Relaxed structures from a DFT study of the aqueous cleavage of the B-O bond of B(OH)2-OPO(OH)2 (a cluster model of borophosphosilicate glass) by water (helped by H3PO4); 3 further explicit waters

They can include metastable forms and fragments. Learned potentials proposed many of the starting structures.

The reactants' complex (1 B, 15 H, 14 O and 2 P atoms, singlet), relaxed in B3LYP-D4 in a continuum of water:
32
pbc="F F F"
O -2.997 0.583 -0.121
P -1.611 0.296 0.386
O -0.833 1.464 0.939
O -1.707 -0.864 1.459
O -0.813 -0.312 -0.854
B 0.336 -1.013 -1.167
O 0.52 -1.169 -2.519
O 1.227 -1.529 -0.285
O 3.246 0.515 0.233
O 2.902 0.176 2.701
P 1.432 -0.078 3.124
O 0.609 1.252 3.048
O 1.624 -0.371 4.664
O 0.755 -1.185 2.37
O -1.816 -0.667 -3.949
O 1.406 2.39 -0.36
O -3.726 -0.105 -2.374
H 1.217 2.459 -1.308
H -0.83 -1.049 1.908
H 1.297 -1.694 -2.765
H 1.045 -1.406 0.679
H 2.852 -0.295 -0.142
H 3.062 0.329 1.673
H -2.919 -0.331 -2.992
H 0.017 1.351 2.217
H 0.802 -0.547 5.156
H -0.956 -0.842 -3.502
H -1.647 0.065 -4.563
H 2.6 1.231 -0.025
H 0.564 2.077 0.05
H -3.391 0.179 -1.392
H -4.268 -0.909 -2.289

The products' complex (1 B, 15 H, 14 O and 2 P atoms, singlet), relaxed in B3LYP-D4 in a continuum of water:
32
pbc="F F F"
O 1.854 2.322 0.515
P 0.342 2 0.238
O -0.308 1.447 1.549
O -0.292 3.393 -0.01
O 0.18 1.045 -0.917
B -2.85 -0.738 -0.444
O -3.354 0.545 -0.425
O -3.698 -1.783 -0.184
O -2.607 3.158 -1.044
O 2.571 -2.39 -0.157
P 3.039 -0.942 -0.517
O 4.488 -1.137 -1.103
O 2.156 -0.413 -1.696
O 3.09 -0.004 0.643
O 0.132 -2.591 0.68
O -1.533 -0.963 -0.723
O 0.948 -0.599 2.433
H 0.143 0.599 1.929
H -1.241 3.355 -0.422
H -4.302 0.578 -0.223
H -3.26 -2.647 -0.212
H -3.278 3.708 -0.61
H -2.864 2.227 -0.847
H 2.42 1.49 0.578
H 4.577 -1.777 -1.832
H 1.364 0.169 -1.425
H -0.534 -2.103 0.134
H -0.223 -3.48 0.832
H -0.963 -0.154 -0.829
H 1.6 -2.496 0.136
H 1.809 -0.433 1.992
H 0.595 -1.386 1.959

An intermediate (1 B, 15 H, 14 O and 2 P atoms, singlet), relaxed in B3LYP-D4 in a continuum of water:
32
pbc="F F F"
O 1.946 1.489 1.173
P 0.458 1.471 1.031
O -0.226 0.453 2.014
O -0.157 2.862 1.386
O 0.069 1.129 -0.428
B -0.9 0.399 -1.253
O -1.036 -1.051 -0.727
O -2.187 1.02 -1.192
O -2.577 3.05 0.548
O 3.311 -0.234 -0.133
P 2.573 -1.223 -1.081
O 2.158 -0.503 -2.403
O 3.781 -2.162 -1.474
O 1.422 -1.944 -0.446
O 0.945 -1.804 2.223
O -0.273 0.301 -2.562
O -2.446 -1.143 1.436
H 0.268 -0.446 2.129
H -1.138 2.982 1.104
H -1.605 -1.14 0.113
H -2.85 0.607 -1.762
H -3.226 2.802 1.224
H -2.562 2.296 -0.098
H 2.747 0.449 0.391
H 1.178 -0.198 -2.488
H 3.567 -2.857 -2.12
H 1.77 -1.748 2.731
H -0.137 -1.479 -0.587
H -0.801 -0.207 -3.196
H 1.22 -1.952 1.285
H -1.953 -0.418 1.869
H -3.342 -0.8 1.293

An intermediate (1 B, 15 H, 14 O and 2 P atoms, singlet), relaxed in B3LYP-D4 in a continuum of water:
32
pbc="F F F"
O 1.552 2.165 0.447
P 0.016 1.963 0.72
O -0.159 1.277 2.117
O -0.687 3.285 0.72
O -0.459 1.01 -0.397
B -1.534 0.021 -0.685
O -1.868 -0.848 0.422
O -2.714 0.823 -1.127
O -2.842 3.207 -0.61
O 2.702 -0.154 0.099
P 2.452 -1.141 -0.999
O 1.499 -0.654 -2.122
O 3.758 -1.464 -1.832
O 1.963 -2.528 -0.464
O 0.001 -2.562 1.196
O -0.987 -0.785 -1.781
O 1.465 -0.66 2.541
H 0.473 0.486 2.316
H -1.97 3.34 -0.067
H -2.276 -0.375 1.162
H -3.549 0.336 -1.068
H -2.762 3.726 -1.429
H -2.834 2.133 -0.871
H 2.045 1.3 0.268
H 0.468 -0.733 -1.958
H 4.565 -1.583 -1.302
H -0.383 -3.432 1.38
H -0.747 -1.962 0.907
H -1.358 -1.678 -1.814
H 1.171 -2.54 0.185
H 2.053 -0.518 1.765
H 0.947 -1.454 2.281
